Relaxed structures: P63/mmc Hf(10-10) on Pmc21 AlGaN2(110) [wurtzite (10-10)]

2 cells of Hf(10-10) on 1 of AlGaN2(110), with [0001] along [001]; the film is strained by +1.3% and −1.4% in the plane and +0.4% along its normal. The learned potential PET-MAD placed the film on the substrate, for up to three pairs of terminations. DFT then relaxed up to 6 Å on each side of the interface, with the rest of the substrate held and the rest of the film rigid, and the same atoms of each slab alone.

The interface (Al14Ga14Hf20N28), relaxed in r2SCAN+rVV10:
76
Lattice="5.0877 0 0 0 6.2776 0 0 0 44.8" pbc="T T F"
N 0.664 0.733 6.86
N 0.598 3.94 6.858
Al 2.41 0.768 7.082
Ga 2.391 3.917 7.082
Ga 0.029 2.321 7.634
Al 0.021 5.492 7.641
N 3.162 2.312 7.734
N 3.219 5.51 7.673
N 0.578 5.511 9.514
N 0.655 2.307 9.555
Al 2.534 2.336 9.575
Ga 2.524 5.49 9.574
Al 0.013 0.778 10.425
N 3.203 0.804 10.416
Ga 0.016 3.901 10.428
N 3.137 3.882 10.451
N 0.58 0.807 12.231
Ga 2.542 0.782 12.245
N 0.655 3.876 12.271
Al 2.544 3.909 12.252
N 3.199 2.38 13.136
Al 0 2.348 13.154
N 3.124 5.449 13.176
Ga 5.086 5.475 13.161
N 0.58 2.379 14.95
Ga 2.542 2.354 14.965
N 0.655 5.448 14.991
Al 2.544 5.481 14.972
N 3.124 0.744 15.896
Ga 5.086 0.769 15.881
Al 0 3.92 15.874
N 3.199 3.952 15.855
N 0.655 0.743 17.711
Al 2.544 0.775 17.692
Ga 2.542 3.926 17.685
N 0.58 3.951 17.67
N 3.124 2.316 18.615
Ga 5.086 2.341 18.601
Al 0 5.492 18.594
N 3.199 5.524 18.575
N 0.648 2.32 20.439
Al 2.538 2.348 20.403
N 0.582 5.521 20.394
Ga 2.538 5.498 20.397
N 3.197 0.819 21.279
Al 5.085 0.781 21.326
N 3.126 3.889 21.308
Ga 5.081 3.922 21.34
N 0.6 0.806 23.12
Ga 2.54 0.793 23.092
Al 2.548 3.919 23.092
N 0.669 3.901 23.169
N 3.225 2.395 23.963
N 3.167 5.459 23.953
Al 0.064 2.354 24.08
Ga 0.114 5.495 24.223
Hf 2.931 2.353 25.981
Hf 2.919 5.495 25.966
Hf 0.38 0.786 26.945
Hf 0.381 3.922 26.95
Hf 2.904 0.783 28.725
Hf 2.904 3.924 28.727
Hf 0.363 2.354 29.651
Hf 0.363 5.492 29.652
Hf 2.913 2.353 31.473
Hf 2.913 5.492 31.473
Hf 0.369 0.785 32.425
Hf 0.369 3.924 32.425
Hf 2.908 0.784 34.23
Hf 2.908 3.923 34.23
Hf 0.37 2.353 35.202
Hf 0.37 5.492 35.202
Hf 2.913 2.349 36.967
Hf 2.913 5.487 36.967
Hf 0.368 0.781 37.867
Hf 0.368 3.919 37.867

The strained slab of P63/mmc Hf(10-10) alone (Hf20), relaxed in r2SCAN+rVV10:
20
Lattice="5.0877 0 0 0 6.2776 0 0 0 25.6" pbc="T T F"
Hf 2.897 2.342 6.904
Hf 2.897 5.482 6.905
Hf 0.353 0.773 7.795
Hf 0.352 3.912 7.795
Hf 2.895 0.772 9.553
Hf 2.894 3.911 9.553
Hf 0.35 2.342 10.523
Hf 0.35 5.481 10.523
Hf 2.895 2.341 12.33
Hf 2.895 5.48 12.33
Hf 0.351 0.773 13.282
Hf 0.351 3.912 13.282
Hf 2.89 0.772 15.088
Hf 2.89 3.911 15.088
Hf 0.352 2.341 16.06
Hf 0.352 5.48 16.06
Hf 2.895 2.336 17.824
Hf 2.895 5.475 17.824
Hf 0.35 0.768 18.724
Hf 0.35 3.907 18.724
